Relaxed surfaces of Ca3SnO (Pm-3m)

Miller indices refer to the conventional cell with roughly a = 4.8 Å. A slab's termination, or an adsorbate's site, needn't be the most stable one. Unless it was free, the lattice is the bulk crystal's, which may come from another functional.

A (100) slab (18 Ca, 6 O and 6 Sn atoms), relaxed in r2SCAN:
30
Lattice="4.817 0 0 0 9.634 0 0 0 29.4709" pbc="T T F"
Ca 0 6.832 7.697
O 2.408 7.32 7.674
Ca 2.408 9.432 7.731
Sn 0 0.065 9.785
Ca 2.408 2.718 9.891
Ca 2.408 6.977 9.936
Sn 0 4.84 10.141
Ca 2.408 0.041 12.205
Ca 0 2.449 12.304
O 2.408 2.451 12.299
Ca 0 7.273 12.349
Ca 2.408 4.859 12.446
O 2.408 7.273 12.368
Sn 0 0.046 14.656
Ca 2.408 2.451 14.724
Ca 2.408 7.268 14.747
Sn 0 4.862 14.815
Ca 2.408 0.042 17.025
Ca 0 2.456 17.122
O 2.408 2.456 17.103
Ca 0 7.266 17.167
O 2.408 7.268 17.172
Ca 2.408 4.858 17.266
Sn 0 0.023 19.33
Ca 2.408 2.16 19.535
Ca 2.408 7.535 19.58
Sn 0 4.882 19.686
Ca 2.408 4.615 21.74
Ca 0 2.015 21.774
O 2.408 2.503 21.797

A (310) slab (42 Ca, 14 O and 14 Sn atoms), relaxed in r2SCAN:
70
Lattice="9.634 0 0 0 15.2326 0 0 0 25.6828" pbc="T T F"
Ca 2.408 7.977 7.547
Ca 2.408 0.675 7.839
O 2.408 13.792 8.405
Ca 5.016 13.811 8.356
Ca 9.435 13.811 8.356
Sn 0.019 6.174 8.457
Sn 4.798 6.174 8.457
O 7.225 13.473 8.528
Ca 7.225 3.826 8.836
Ca 2.408 4.019 8.971
Ca 2.408 11.507 9.015
Ca 7.225 11.357 9.173
O 2.408 9.183 9.726
Sn 0.043 1.531 9.764
Sn 4.774 1.531 9.764
Ca 4.86 9.085 9.828
Ca 9.591 9.085 9.828
O 7.225 9.235 10.01
Ca 7.225 6.906 10.409
Ca 7.225 14.567 10.533
Ca 2.408 6.896 10.643
Ca 2.408 14.402 10.658
O 7.225 4.542 11.276
O 2.408 4.556 11.287
Ca 4.845 4.574 11.256
Ca 9.606 4.574 11.256
Sn 0.013 12.169 11.312
Sn 4.804 12.169 11.312
Ca 2.408 2.291 12.035
Ca 7.225 2.313 11.982
Ca 2.408 9.915 12.105
Ca 7.225 9.899 12.155
Ca 0 0 12.841
Ca 4.817 0 12.841
O 7.225 0.026 12.806
Sn 0 7.616 12.841
Sn 4.817 7.616 12.841
O 2.408 15.206 12.876
Ca 2.408 5.334 13.528
Ca 7.225 5.318 13.578
Ca 7.225 12.942 13.647
Ca 2.408 12.92 13.701
Sn 4.83 3.064 14.371
Sn 9.621 3.064 14.371
Ca 0.028 10.659 14.427
O 2.408 10.691 14.407
Ca 4.789 10.659 14.427
O 7.225 10.676 14.396
Ca 7.225 0.83 15.025
Ca 7.225 8.337 15.04
Ca 2.408 0.666 15.15
Ca 2.408 8.327 15.274
O 2.408 5.998 15.673
Ca 0.043 6.147 15.854
Ca 4.774 6.147 15.854
Sn 4.86 13.702 15.919
Sn 9.591 13.702 15.919
O 7.225 6.05 15.957
Ca 2.408 3.876 16.51
Ca 7.225 3.726 16.668
Ca 7.225 11.214 16.712
Ca 2.408 11.407 16.846
O 2.408 1.76 17.155
Sn 4.836 9.059 17.226
Sn 9.615 9.059 17.226
Ca 0.199 1.421 17.327
Ca 4.618 1.421 17.327
O 7.225 1.441 17.278
Ca 7.225 14.558 17.844
Ca 7.225 7.256 18.136

A (311) slab (48 Ca, 16 O and 16 Sn atoms), relaxed in r2SCAN:
80
Lattice="11.7991 0 0 -3.933 13.0444 0 0 0 26.639" pbc="T T F"
O 5.464 12.319 7.758
Ca 0.712 3.803 8.2
Ca -1.242 10.267 8.219
Sn 2.237 0.666 8.255
Sn 0.141 7.163 8.349
Ca 7.976 0.643 8.442
Ca 5.027 10.396 8.444
Ca 6.931 3.706 8.47
Ca 5.845 7.261 8.473
Ca 7.197 12.842 8.892
O 6.021 1.831 9.168
O 4.034 8.318 9.157
Ca 3.93 2.89 9.647
Ca 2.885 6.283 9.644
Ca 9.146 6.316 9.564
Sn 9.792 3.009 9.698
Ca 1.95 9.392 9.699
Sn 7.842 9.423 9.697
Ca 0.935 12.823 9.702
O 1.986 4.154 10.33
O -0.007 10.673 10.324
Ca 1 2.042 11.102
Sn 5.917 5.343 11.082
Ca -1.981 11.888 11.101
Ca 0.053 5.345 11.182
Ca -0.944 8.619 11.183
Sn 3.834 11.827 11.17
Ca 6.815 2.003 11.307
Ca 4.803 8.616 11.304
O 0.065 0.017 11.905
O -1.963 6.526 11.867
Ca 9.859 1.137 12.417
Ca 6.866 11.02 12.414
Ca 8.845 4.442 12.501
Ca 7.848 7.708 12.498
Sn 3.934 1.195 12.648
Ca 2.995 4.441 12.558
Ca 0.986 10.99 12.597
Sn 1.963 7.699 12.656
O 7.875 2.369 13.322
O 5.891 8.897 13.317
Ca 0.981 0.275 14.042
Sn 0.004 3.567 13.983
Sn -1.967 10.07 13.991
Ca 5.918 3.557 14.141
Ca -1.028 6.824 14.081
Ca 4.92 6.824 14.138
Ca 6.9 0.245 14.225
Ca 3.907 10.129 14.222
O 1.901 11.249 14.734
O 3.929 4.74 14.772
Ca 8.962 2.65 15.335
Ca 6.951 9.262 15.332
Ca 2.911 2.646 15.456
Ca 1.913 5.92 15.457
Ca 0.966 9.224 15.537
Ca 0.014 12.422 15.538
Sn 5.999 12.483 15.469
Sn 7.849 5.922 15.557
O 1.973 0.593 16.315
O -0.019 7.112 16.309
Sn 5.924 1.843 16.942
Ca 0.017 1.873 16.94
Sn 3.974 8.257 16.941
Ca -2.902 11.487 16.937
Ca -0.919 4.982 16.995
Ca -1.964 8.376 16.992
Ca 4.62 4.95 17.075
O 9.732 2.948 17.482
O 7.745 9.435 17.471
Ca 2.636 11.468 17.747
Ca 8.738 0.87 18.195
Ca 7.921 4.005 18.166
Ca 6.835 7.559 18.169
Ca 5.79 10.622 18.197
Sn 1.825 4.103 18.29
Ca 3.208 0.998 18.42
Ca 1.255 7.462 18.439
Sn -0.27 10.6 18.384
O 4.369 11.991 18.881
